Relaxed surfaces of Bi2Ge3Se6 (Cm)

Miller indices refer to the conventional cell with roughly a = 7.2 Å, b = 4.0 Å, c = 19.7 Å, beta = 97.6°. A slab's termination, or an adsorbate's site, needn't be the most stable one. Unless it was free, the lattice is the bulk crystal's, which may come from another functional.

A (001) slab (2 Bi, 3 Ge and 6 Se atoms), relaxed in r2SCAN+D4 with the first 5 atoms held:
11
Lattice="4.0456 0 0 2.0228 3.6124 0 0 0 31.0727" pbc="T T F"
Ge 2.023 0.886 12.357
Se 2.023 3.596 13.937
Ge 4.046 1.989 15.542
Se 2.023 1.133 17.113
Ge 2.023 3.179 18.722
Se 2.023 1.289 7.239
Bi 2.023 3.58 8.801
Se 4.046 2.46 10.78
Se 4.046 2.319 20.286
Bi 2.023 0.949 22.271
Se 2.023 3.443 23.836

A (201) slab (8 Bi, 12 Ge and 24 Se atoms), relaxed in r2SCAN+D4 with the first 15 atoms held:
44
Lattice="4.0456 0 0 2.0228 20.4973 0 0 0 27.9307" pbc="T T F"
Ge 2.023 12.753 11.585
Se 2.023 4.535 11.948
Ge 4.046 6.29 12.286
Se 4.046 14.75 12.597
Bi 2.023 16.962 13.048
Se 2.023 8.302 13.282
Ge 4.046 10.061 13.613
Se 4.046 18.864 13.826
Se 4.046 1.496 14.105
Se 2.023 12.082 14.649
Bi 2.023 3.333 14.687
Ge 4.046 13.863 15.022
Se 4.046 5.646 15.386
Ge 2.023 7.401 15.723
Se 2.023 15.861 16.034
Se 2.023 19.655 7.248
Bi 2.023 0.806 7.915
Se 2.023 9.745 7.939
Ge 4.046 11.342 8.462
Se 4.046 3.393 8.639
Se 2.023 13.634 9.226
Ge 2.023 4.936 9.304
Se 4.046 7.129 9.915
Bi 4.046 15.64 9.863
Ge 2.023 8.852 10.266
Se 2.023 17.652 10.41
Se 2.023 0.241 10.67
Se 4.046 10.985 11.076
Bi 4.046 2.102 11.283
Se 4.046 9.237 16.522
Bi 4.046 18.077 16.583
Ge 2.023 11.308 17.199
Se 2.023 19.977 17.272
Se 2.023 2.662 17.401
Se 4.046 13.002 17.791
Bi 4.046 4.6 17.926
Ge 2.023 15.317 18.559
Se 2.023 6.719 18.732
Ge 4.046 8.42 18.895
Se 4.046 16.832 19.289
Se 2.023 10.584 19.949
Bi 2.023 19.471 19.982
Ge 4.046 12.195 20.192
Se 2.023 0.65 20.622

A (101) slab (8 Bi, 12 Ge and 24 Se atoms), relaxed in r2SCAN+D4 with the first 17 atoms held:
44
Lattice="4.0456 0 0 0 21.8796 0 0 0 26.6733" pbc="T T F"
Se 2.023 16.823 11.207
Ge 0 18.641 11.295
Se 2.023 20.772 11.981
Bi 0 1.148 12.079
Se 0 6.283 12.332
Se 2.023 3.149 12.548
Bi 2.023 8.188 12.619
Se 0 10.582 12.945
Ge 2.023 12.369 13.003
Se 0 14.512 13.671
Ge 2.023 16.301 13.722
Se 0 18.46 14.427
Ge 2.023 20.278 14.516
Se 0 0.529 15.201
Bi 2.023 2.785 15.299
Se 2.023 7.92 15.553
Bi 0 9.825 15.839
Se 0 11.164 7.445
Ge 2.023 12.763 7.712
Se 0 15.253 8.158
Ge 2.023 16.928 8.545
Se 0 19.092 8.819
Se 2.023 4.493 9.161
Bi 2.023 21.25 9.175
Se 0 1.4 9.324
Bi 0 6.238 9.497
Se 2.023 8.828 9.705
Ge 0 10.476 9.888
Se 2.023 12.831 10.383
Ge 0 14.603 10.575
Se 0 4.783 15.712
Se 2.023 12.098 16.19
Ge 0 14.272 16.367
Se 2.023 15.995 16.671
Ge 0 18.347 16.99
Se 2.023 19.964 17.207
Ge 0 0.426 17.779
Se 2.023 2.018 18.232
Bi 0 4.677 18.475
Se 0 9.688 18.78
Bi 2.023 11.6 18.84
Se 2.023 6.418 18.928
Ge 2.023 15.754 19.166
Se 0 14.114 19.355
